Relaxed surfaces of BeSnP2 (I-42d)

Miller indices refer to the conventional cell with roughly a = 5.4 Å, c = 10.9 Å. A slab's termination, or an adsorbate's site, needn't be the most stable one. Unless it was free, the lattice is the bulk crystal's, which may come from another functional.

A (110) slab with H added as an adsorbate (4 Be, 1 H, 8 P and 4 Sn atoms, net moment 1 μB), relaxed in r2SCAN with the first 8 atoms held:
17
Lattice="6.6468 0 0 -2.2474 6.2554 0 0 0 20.4084" pbc="T T F"
P 0.124 2.474 5.826
P 2.022 5.325 6.018
Sn 6.431 0.084 6.454
Be 2.007 3.263 6.522
P 3.273 2.135 7.808
Be 1.216 6.2 7.892
Sn -1.052 3.09 7.963
P -0.877 5.58 8.217
P 2.384 5.592 9.689
Be -2.174 6.222 9.912
Sn 2.318 3.083 9.972
P -0.03 2.142 10.099
Be 5.316 3.203 11.412
P -1.105 5.31 11.597
Sn 1.272 6.254 11.874
P 3.449 2.525 12.139
H -1.733 5.719 12.798

A (110) slab with H added as an adsorbate (4 Be, 1 H, 8 P and 4 Sn atoms, net moment 1 μB), relaxed in r2SCAN with the first 8 atoms held:
17
Lattice="6.6468 0 0 -2.2474 6.2554 0 0 0 20.4084" pbc="T T F"
P 0.124 2.474 5.826
P 2.022 5.325 6.018
Sn 6.431 0.084 6.454
Be 2.007 3.263 6.522
P 3.273 2.135 7.808
Be 1.216 6.2 7.892
Sn -1.052 3.09 7.963
P -0.877 5.58 8.217
P 2.389 5.631 9.712
Sn 2.245 3.137 9.861
Be -2.127 6.184 10.005
P -0.041 2.145 10.115
Be 5.42 3.369 11.404
P 3.612 2.31 11.837
P -1.349 5.383 11.892
Sn 1.066 5.996 11.879
H 2.848 2.887 12.88

A (110) slab with H added as an adsorbate (4 Be, 1 H, 8 P and 4 Sn atoms, net moment 1 μB), relaxed in r2SCAN with the first 8 atoms held:
17
Lattice="6.6468 0 0 -2.2474 6.2554 0 0 0 20.4084" pbc="T T F"
P 0.124 2.474 5.826
P 2.022 5.325 6.018
Sn 6.431 0.084 6.454
Be 2.007 3.263 6.522
P 3.273 2.135 7.808
Be 1.216 6.2 7.892
Sn -1.052 3.09 7.963
P -0.877 5.58 8.217
P 2.37 5.593 9.668
Be -2.208 6.239 9.909
Sn 2.321 3.094 9.967
P -0.022 2.141 10.087
Be 5.327 3.186 11.402
P -1.082 5.281 11.452
Sn 3.455 0.031 11.795
P 3.451 2.514 12.129
H 1.934 5.539 13.161

A (110) slab (4 Be, 8 P and 4 Sn atoms), relaxed in r2SCAN with the first 8 atoms held:
16
Lattice="6.6468 0 0 -2.2474 6.2554 0 0 0 20.4084" pbc="T T F"
P 0.124 2.474 5.826
P 2.022 5.325 6.018
Sn 6.431 0.084 6.454
Be 2.007 3.263 6.522
P 3.273 2.135 7.808
Be 1.216 6.2 7.892
Sn -1.052 3.09 7.963
P -0.877 5.58 8.217
P 2.446 5.582 9.689
Sn 2.274 3.092 9.945
Be -2.11 6.202 10.016
P -0.047 2.137 10.101
Be 5.334 3.264 11.387
Sn 3.109 0.085 11.452
P -1.301 5.327 11.888
P 3.45 2.475 12.082
